Relaxed surfaces of ZrCa6O8 (Fmmm)

Miller indices refer to the conventional cell with roughly a = 9.5 Å, b = 6.8 Å, c = 13.4 Å. A slab's termination, or an adsorbate's site, needn't be the most stable one. Unless it was free, the lattice is the bulk crystal's, which may come from another functional.

A (012) slab (24 Ca, 32 O and 4 Zr atoms), relaxed in RPBE:
60
Lattice="9.8406 0 0 4.9203 9.5502 0 0 0 22.5542" pbc="T T F"
O 4.92 5.248 7.49
Ca 2.608 0.118 7.634
Ca 7.233 0.118 7.634
Ca 9.841 2.503 7.647
O 4.92 0.467 7.725
O 2.472 2.613 7.696
O 7.369 2.613 7.696
Ca 7.473 5.025 7.664
Ca 12.208 5.025 7.664
O 4.92 9.517 7.715
Ca 4.92 2.737 7.783
O 6.996 7.337 7.77
O 12.686 7.337 7.77
O 9.841 4.788 7.94
Zr 4.92 7.282 7.965
O 9.841 2.668 9.928
Ca 4.92 0.102 9.98
O 7.731 4.92 10.048
O 11.951 4.92 10.048
O 4.92 7.422 9.981
O 2.455 0.139 10.052
O 7.385 0.139 10.052
Ca 9.841 0.278 10.135
Ca 2.491 2.566 10.066
Ca 7.349 2.566 10.066
Zr 9.841 4.887 10.078
Ca 7.456 7.274 10.084
Ca 12.225 7.274 10.084
O 9.841 7.084 10.219
O 4.92 2.467 10.278
O 4.92 0.304 12.335
O 9.841 4.921 12.276
Ca 4.92 7.111 12.419
Ca 2.536 0.114 12.47
Ca 7.305 0.114 12.47
O 2.81 2.469 12.506
Zr 4.92 2.501 12.477
O 7.03 2.469 12.506
Ca 7.411 4.822 12.488
Ca 12.27 4.822 12.488
O 7.376 7.249 12.502
O 12.305 7.249 12.502
O 4.92 4.72 12.626
Ca 9.841 7.286 12.574
O 4.92 9.517 12.573
Zr 9.841 0.106 14.589
O 4.92 2.6 14.614
O 2.075 0.052 14.785
O 7.765 0.052 14.785
Ca 9.841 4.651 14.771
O 9.841 6.922 14.829
O 4.92 7.422 14.839
Ca 2.553 2.363 14.891
Ca 7.288 2.363 14.891
O 7.392 4.775 14.858
O 12.289 4.775 14.858
Ca 4.92 4.886 14.908
Ca 7.528 7.27 14.92
Ca 12.153 7.27 14.92
O 9.841 2.14 15.064

A (012) slab with C added as an adsorbate (1 C, 24 Ca, 32 O and 4 Zr atoms, net moment 2 μB), relaxed in RPBE with the first 30 atoms held:
61
Lattice="9.8406 0 0 4.9203 9.5502 0 0 0 22.5542" pbc="T T F"
O 4.92 5.248 6.24
Ca 2.608 0.118 6.384
Ca 7.233 0.118 6.384
Ca 9.841 2.503 6.397
O 2.472 2.613 6.446
O 7.369 2.613 6.446
Ca 7.473 5.025 6.414
Ca 12.208 5.025 6.414
O 4.92 0.467 6.475
Ca 4.92 2.737 6.533
O 6.996 7.337 6.52
O 12.686 7.337 6.52
O 4.92 9.517 6.465
O 9.841 4.788 6.69
Zr 4.92 7.282 6.715
Ca 4.92 0.102 8.73
O 9.841 2.668 8.678
O 4.92 7.422 8.731
O 2.455 0.139 8.802
O 7.385 0.139 8.802
Ca 2.491 2.566 8.816
Ca 7.349 2.566 8.816
O 7.731 4.92 8.798
Zr 9.841 4.887 8.828
O 11.951 4.92 8.798
Ca 7.456 7.274 8.834
Ca 12.225 7.274 8.834
Ca 9.841 0.278 8.885
O 4.92 2.467 9.028
O 9.841 7.084 8.969
O 9.84 4.953 11.025
O 4.92 0.288 11.078
Ca 2.547 0.102 11.226
Ca 7.293 0.102 11.225
Zr 4.92 2.517 11.207
Ca 4.92 7.099 11.163
O 2.815 2.46 11.259
O 7.026 2.46 11.259
Ca 7.452 4.819 11.272
Ca 12.229 4.819 11.271
O 7.377 7.247 11.268
O 12.304 7.247 11.267
Ca 9.841 7.283 11.274
O 4.92 9.528 11.319
O 4.92 4.71 11.38
Zr 9.84 0.163 13.324
O 4.92 2.588 13.363
O 2.058 0.057 13.535
O 7.782 0.057 13.534
O 7.389 4.762 13.602
O 12.291 4.762 13.602
O 9.841 7.087 13.552
O 4.92 7.416 13.611
Ca 2.594 2.353 13.652
Ca 7.247 2.353 13.652
Ca 9.841 4.583 13.746
Ca 4.92 4.848 13.66
O 9.839 2.173 13.816
Ca 7.364 7.287 13.777
Ca 12.316 7.287 13.778
C 9.84 6.916 14.896
